Relaxed surfaces of HfAlIrMg (F-43m)

Miller indices refer to the conventional cell with roughly a = 6.3 Å. A slab's termination, or an adsorbate's site, needn't be the most stable one. Unless it was free, the lattice is the bulk crystal's, which may come from another functional.

A (110) slab (7 Al, 7 Hf, 7 Ir and 7 Mg atoms), relaxed in r2SCAN:
28
Lattice="4.5161 0 0 0 6.3867 0 0 0 28.5482" pbc="T T F"
Mg 2.258 4.241 6.426
Al 0 3.037 7.502
Hf 0 6.278 7.535
Ir 2.258 1.603 7.711
Hf 2.258 3.355 9.62
Al 2.258 0.005 9.688
Mg 0 1.631 9.795
Ir 0 4.917 9.819
Hf 0 0.085 12.041
Ir 2.258 1.694 12.006
Al 0 3.257 12.011
Mg 2.258 4.844 11.98
Al 2.258 0.081 14.274
Mg 0 1.697 14.274
Hf 2.258 3.281 14.274
Ir 0 4.871 14.274
Hf 0 0.085 16.507
Ir 2.258 1.694 16.542
Al 0 3.257 16.537
Mg 2.258 4.844 16.568
Ir 0 4.917 18.729
Mg 0 1.631 18.754
Al 2.258 0.005 18.86
Hf 2.258 3.355 18.928
Ir 2.258 1.603 20.837
Al 0 3.037 21.047
Hf 0 6.278 21.013
Mg 2.258 4.241 22.123

A (100) slab (10 Al, 10 Hf, 10 Ir and 10 Mg atoms), relaxed in r2SCAN:
40
Lattice="6.3867 0 0 0 6.3867 0 0 0 30.9668" pbc="T T F"
Mg 5.82 5.828 7.696
Mg 2.781 0.35 7.906
Hf 0.28 2.809 7.911
Al 3.722 3.673 7.899
Ir 1.605 4.655 9.15
Ir 4.8 1.662 9.179
Hf 0.159 0.115 10.526
Hf 3.098 3.087 10.648
Al 3.39 6.196 10.632
Al 6.256 3.35 10.702
Mg 4.839 1.547 12.249
Mg 1.594 4.823 12.274
Ir 4.81 4.79 12.33
Ir 1.586 1.577 12.35
Hf 0.014 3.186 13.894
Al 3.22 3.189 13.869
Al 0.004 6.369 13.9
Hf 3.213 6.385 13.894
Mg 1.619 1.588 15.489
Ir 4.801 1.592 15.495
Ir 1.615 4.785 15.49
Mg 4.797 4.781 15.497
Al 0.026 3.176 17.086
Hf 3.203 3.192 17.092
Hf 0.016 6.379 17.092
Al 3.197 6.383 17.116
Ir 4.831 4.771 18.635
Ir 1.606 1.596 18.656
Mg 4.822 1.63 18.712
Mg 1.577 4.74 18.737
Al 0.161 0.157 20.284
Hf 3.319 6.281 20.338
Al 3.027 3.003 20.353
Hf 6.257 3.308 20.46
Ir 4.812 1.462 21.836
Ir 1.616 4.856 21.807
Al 2.694 0.48 23.087
Mg 3.636 3.543 23.079
Hf 6.136 6.002 23.075
Mg 0.597 2.635 23.29

A (111) slab (4 Al, 4 Hf, 4 Ir and 4 Mg atoms), relaxed in r2SCAN with the first 6 atoms held:
16
Lattice="4.5161 0 0 -2.258 3.911 0 0 0 28.8276" pbc="T T F"
Al 2.258 1.304 12.109
Ir 0 0 13.031
Hf 0 2.607 13.953
Mg 2.258 1.304 14.875
Al 0 0 15.797
Ir 0 2.607 16.718
Mg 0 0 7.391
Al 0 2.607 8.619
Ir 2.258 1.304 9.353
Hf 0 0 10.213
Mg 0 2.607 11.26
Hf 2.258 1.304 17.64
Mg 0 0 18.588
Al 0 2.607 19.728
Ir 2.258 1.304 20.317
Hf 0 0 21.348

A (331) slab (7 Al, 7 Hf, 7 Ir and 7 Mg atoms), relaxed in r2SCAN with the first 10 atoms held:
28
Lattice="4.5161 0 0 2.258 9.8426 0 0 0 24.8902" pbc="T T F"
Al 2.258 0.518 10.797
Ir 2.258 8.807 11.163
Hf 4.516 7.252 11.529
Mg 2.258 5.698 11.896
Al 4.516 4.144 12.262
Ir 2.258 2.59 12.628
Hf 4.516 1.036 12.995
Mg 4.516 9.325 13.361
Al 2.258 7.77 13.727
Ir 4.516 6.216 14.093
Mg 2.258 4.726 7.505
Al 4.516 2.853 8.001
Mg 4.515 7.516 8.034
Ir 2.259 1.619 8.494
Hf 2.258 9.75 8.67
Al 2.258 6.779 9.467
Ir 4.516 5.165 9.685
Hf 2.258 3.634 10.071
Mg 4.516 2.032 10.501
Hf 2.258 4.801 14.567
Mg 4.516 3.09 14.768
Al 2.258 1.422 15.317
Ir 2.258 9.838 15.443
Hf 4.516 8.172 15.934
Al 4.517 4.987 16.681
Ir 2.258 3.481 16.77
Hf 4.516 1.921 17.305
Mg 2.258 6.423 17.441
